Relaxed crystal structures

LiBeGe (F-43m), relaxed in r2SCAN:
{"group": "F-43m", "cell": {"a": 5.494}, "sites": [["Ge", "4a", 0, 0, 0], ["Be", "4c", 0.25, 0.25, 0.25], ["Li", "4b", 0.5, 0.5, 0.5]]}

Li3Be2GeSi (R3m), relaxed in r2SCAN:
{"group": "R3m", "cell": {"a": 3.955, "c": 21.109}, "sites": [["Li", "3a", 0, 0, 0], ["Li", "3a", 0, 0, 0.1298], ["Li", "3a", 0, 0, 0.8725], ["Be", "3a", 0, 0, 0.3805], ["Be", "3a", 0, 0, 0.6173], ["Si", "3a", 0, 0, 0.2632], ["Ge", "3a", 0, 0, 0.7397]]}

Li5BeGeSi (P-6m2), relaxed in r2SCAN:
{"group": "P-6m2", "cell": {"a": 4.11, "c": 8.281}, "sites": [["Li", "1a", 0, 0, 0], ["Li", "2h", "1/3", "2/3", 0.3347], ["Li", "2i", "2/3", "1/3", 0.1675], ["Be", "1b", 0, 0, 0.5], ["Ge", "1c", "1/3", "2/3", 0], ["Si", "1f", "2/3", "1/3", 0.5]]}

Li2Be3Ge (R-3m), relaxed in r2SCAN:
{"group": "R-3m", "cell": {"a": 4.565, "c": 11.551}, "sites": [["Li", "6c", 0, 0, 0.3736], ["Be", "9d", 0.5, 0, 0.5], ["Ge", "3a", 0, 0, 0]]}

Li5GeSi (R3m), relaxed in r2SCAN:
{"group": "R3m", "cell": {"a": 4.413, "c": 18.038}, "sites": [["Ge", "3a", 0, 0, 0.0667], ["Si", "3a", 0, 0, 0.9308], ["Li", "3a", 0, 0, 0.2093], ["Li", "3a", 0, 0, 0.7883], ["Li", "3a", 0, 0, 0.3515], ["Li", "3a", 0, 0, 0.6449], ["Li", "3a", 0, 0, 0.4999]]}

LiBeGe (P-6m2), relaxed in PBEsol:
{"group": "P-6m2", "cell": {"a": 3.953, "c": 2.962}, "sites": [["Li", "1a", 0, 0, 0], ["Be", "1d", "1/3", "2/3", 0.5], ["Ge", "1f", "2/3", "1/3", 0.5]]}

Li4Be2AlGe (P-6m2), relaxed in r2SCAN:
{"group": "P-6m2", "cell": {"a": 4.03, "c": 8.659}, "sites": [["Be", "1a", 0, 0, 0], ["Li", "2h", "1/3", "2/3", 0.3303], ["Li", "2i", "2/3", "1/3", 0.1568], ["Be", "1b", 0, 0, 0.5], ["Ge", "1c", "1/3", "2/3", 0], ["Al", "1f", "2/3", "1/3", 0.5]]}

Li4Be2GeSi (P-6m2), relaxed in r2SCAN:
{"group": "P-6m2", "cell": {"a": 3.964, "c": 8.276}, "sites": [["Be", "1a", 0, 0, 0], ["Li", "2h", "1/3", "2/3", 0.339], ["Li", "2i", "2/3", "1/3", 0.1627], ["Be", "1b", 0, 0, 0.5], ["Ge", "1c", "1/3", "2/3", 0], ["Si", "1f", "2/3", "1/3", 0.5]]}

Li4Be2GeSi (P-6m2), relaxed in r2SCAN:
{"group": "P-6m2", "cell": {"a": 3.921, "c": 8.496}, "sites": [["Ge", "1a", 0, 0, 0], ["Li", "2h", "1/3", "2/3", 0.3415], ["Li", "2i", "2/3", "1/3", 0.162], ["Si", "1b", 0, 0, 0.5], ["Be", "1c", "1/3", "2/3", 0], ["Be", "1f", "2/3", "1/3", 0.5]]}

Li4CuBeGe2 (P-6m2), relaxed in r2SCAN:
{"group": "P-6m2", "cell": {"a": 4.04, "c": 8.406}, "sites": [["Be", "1a", 0, 0, 0], ["Li", "2h", "1/3", "2/3", 0.336], ["Li", "2i", "2/3", "1/3", 0.1656], ["Cu", "1b", 0, 0, 0.5], ["Ge", "1c", "1/3", "2/3", 0], ["Ge", "1f", "2/3", "1/3", 0.5]]}

Li4BeGeSi2 (P3m1), relaxed in r2SCAN:
{"group": "P3m1", "cell": {"a": 3.936, "c": 9.28}, "sites": [["Be", "1a", 0, 0, 0], ["Ge", "1b", "1/3", "2/3", 0.0028], ["Li", "1b", "1/3", "2/3", 0.3089], ["Li", "1b", "1/3", "2/3", 0.691], ["Li", "1c", "2/3", "1/3", 0.1451], ["Li", "1c", "2/3", "1/3", 0.8594], ["Si", "1a", 0, 0, 0.5502], ["Si", "1c", "2/3", "1/3", 0.4505]]}

Li2BeGe (R3m), relaxed in PBEsol:
{"group": "R3m", "cell": {"a": 3.957, "c": 12.15}, "sites": [["Ge", "3a", 0, 0, 0], ["Be", "3a", 0, 0, 0.323], ["Li", "3a", 0, 0, 0.5503], ["Li", "3a", 0, 0, 0.7704]]}

Li2BeGe (P63/mmc), relaxed in r2SCAN:
{"group": "P6_3/mmc", "cell": {"a": 3.982, "c": 8.287}, "sites": [["Be", "2b", 0, 0, 0.25], ["Ge", "2c", "1/3", "2/3", 0.25], ["Li", "4f", "1/3", "2/3", 0.588]]}

LiBeGe (F-43m), relaxed in PBEsol:
{"group": "F-43m", "cell": {"a": 5.461}, "sites": [["Ge", "4a", 0, 0, 0], ["Be", "4c", 0.25, 0.25, 0.25], ["Li", "4b", 0.5, 0.5, 0.5]]}
